Relaxed surfaces of LaBiO4 (P2/c)

Miller indices refer to the conventional cell with roughly a = 5.5 Å, b = 5.8 Å, c = 5.6 Å, beta = 95.0°. A slab's termination, or an adsorbate's site, needn't be the most stable one. Unless it was free, the lattice is the bulk crystal's, which may come from another functional.

A (101) slab (6 Bi, 6 La and 24 O atoms), relaxed in r2SCAN:
36
Lattice="5.8003 0 0 0 8.3459 0 0 0 29.3334" pbc="T T F"
O 3.227 8.278 8.941
Bi 0.923 3.34 10.043
O 0.097 5.332 10.079
O 3.79 7.949 10.139
La 1.319 7.313 10.175
O 0.538 1.058 10.483
O 2.437 3.766 11.368
O 5.456 3.113 11.809
Bi 4.739 1.036 11.915
La 4.225 5.259 11.902
O 2.347 6.93 12.249
O 5.403 7.326 12.159
O 3.349 1.47 13.391
O 0.303 0.958 13.672
La 1.601 3.096 13.681
O 0.356 5.245 13.846
Bi 1.05 7.292 13.788
O 3.399 4.734 14.077
O 2.402 7.668 15.256
Bi 4.751 5.109 15.546
O 5.444 7.156 15.488
La 4.199 0.959 15.652
O 5.497 3.098 15.661
O 2.451 2.585 15.942
O 3.453 5.472 17.084
O 0.398 5.075 17.174
Bi 1.062 3.02 17.418
La 1.575 7.142 17.431
O 0.344 0.943 17.525
O 3.363 0.289 17.965
O 5.262 2.998 18.851
O 2.011 4.453 19.195
La 4.481 5.088 19.158
Bi 4.877 0.715 19.291
O 5.704 7.069 19.254
O 2.573 4.124 20.393

A (11-1) slab (8 Bi, 8 La and 32 O atoms), relaxed in r2SCAN:
48
Lattice="7.4085 0 0 -3.5722 7.1442 0 0 0 30.6223" pbc="T T F"
O 0.67 6.984 8.947
O 2.089 7.039 9.024
O 1.449 4.259 9.73
Bi 1.146 1.904 9.8
O 4.506 4.224 9.858
La -0.688 5.206 10.261
Bi 2.965 5.484 10.421
La 4.761 1.785 10.48
O -0.566 2.792 10.482
O -2.891 6.942 10.8
O 2.551 2.043 11.277
O 0.995 6.646 11.519
O 2.909 5.063 12.478
O -0.911 4.975 12.655
O 4.979 2.259 12.805
O 0.504 1.922 13.398
La 2.739 2.825 13.536
Bi 0.941 6.245 13.526
La -2.779 6.657 13.581
Bi -0.984 3.225 13.854
O 3.011 0.371 13.982
O 0.824 4.425 14.564
O 2.494 6.995 14.575
O 4.672 4.333 14.727
O -1.1 2.65 15.895
O -2.494 7.133 16.047
O 2.749 2.558 16.059
O 0.562 6.613 16.64
Bi 4.556 3.758 16.769
La 6.351 0.327 17.042
Bi 2.631 0.739 17.096
La 0.833 4.158 17.086
O 3.068 5.061 17.225
O -1.407 4.725 17.817
O 4.483 2.009 17.967
O 0.663 1.92 18.145
O 2.577 0.338 19.103
O 1.021 4.941 19.345
O 6.464 0.042 19.823
O 4.138 4.192 20.14
La -1.189 5.198 20.143
Bi 0.607 1.5 20.202
La 4.26 1.777 20.361
O -0.934 2.759 20.764
Bi 2.426 5.08 20.822
O 2.123 2.724 20.892
O -2.089 7.088 21.599
O -0.67 7.143 21.675

A (11-1) slab (12 Bi, 12 La and 48 O atoms), relaxed in r2SCAN with the first 24 atoms held:
72
Lattice="7.4085 0 0 -3.5722 7.1442 0 0 0 34.796" pbc="T T F"
O -1.105 2.659 14.593
O 2.759 2.56 14.73
O -2.43 7.109 14.791
Bi 4.531 3.755 15.486
O 0.512 6.6 15.5
La 6.317 0.369 15.619
La 0.827 4.179 15.79
Bi 2.613 0.793 15.924
O 3.061 5.093 15.91
O -1.407 4.584 16.619
O 4.386 1.989 16.679
O 0.84 1.89 16.817
O 2.467 0.224 17.979
O 6.331 0.125 18.117
O 1.142 4.674 18.177
Bi 0.695 1.321 18.872
O 4.084 4.165 18.886
La -1.091 5.078 19.006
La 4.399 1.744 19.177
O -0.776 2.658 19.296
Bi 2.613 5.502 19.31
O 2.166 2.149 20.005
O -3.023 6.698 20.066
O 0.84 6.599 20.203
O 2.525 0.528 7.857
O 6.604 0.315 8.088
O 1.435 4.837 8.097
O 4.472 4.343 8.591
Bi 0.964 1.393 8.847
La -0.715 5.329 8.847
O -0.482 2.842 8.882
La 4.631 1.9 8.991
Bi 2.943 5.629 9.129
O 2.437 2.362 9.915
O -2.728 6.79 10.017
O 1.04 6.819 10.071
O 2.726 5.111 11.19
O 4.991 2.438 11.32
O -0.788 4.978 11.292
O 0.492 1.897 12.048
Bi 0.951 6.213 12.083
La 2.749 2.812 12.23
La -2.749 6.601 12.43
Bi -0.959 3.235 12.521
O 3.052 0.389 12.567
O 2.423 7.022 13.236
O 0.796 4.434 13.286
O 4.679 4.307 13.416
O 2.465 4.95 21.38
O -1.061 4.824 21.51
O 4.721 2.235 21.56
O 0.256 1.725 22.229
Bi 0.695 6.023 22.275
La 2.484 2.656 22.366
La -3.013 6.446 22.566
O 2.816 0.216 22.748
Bi -1.215 3.045 22.713
O 0.524 4.28 23.504
O 2.153 6.82 23.476
O 4.418 4.146 23.606
O 6.104 2.438 24.725
O 2.463 2.468 24.779
O -2.701 6.895 24.881
Bi 4.201 3.629 25.667
La 6.086 0.213 25.805
Bi 2.344 0.72 25.949
La 0.451 3.928 25.949
O 0.218 6.416 25.914
O 2.672 4.915 26.205
O 4.113 1.798 26.708
O -1.699 4.421 26.699
O 0.783 1.586 26.939
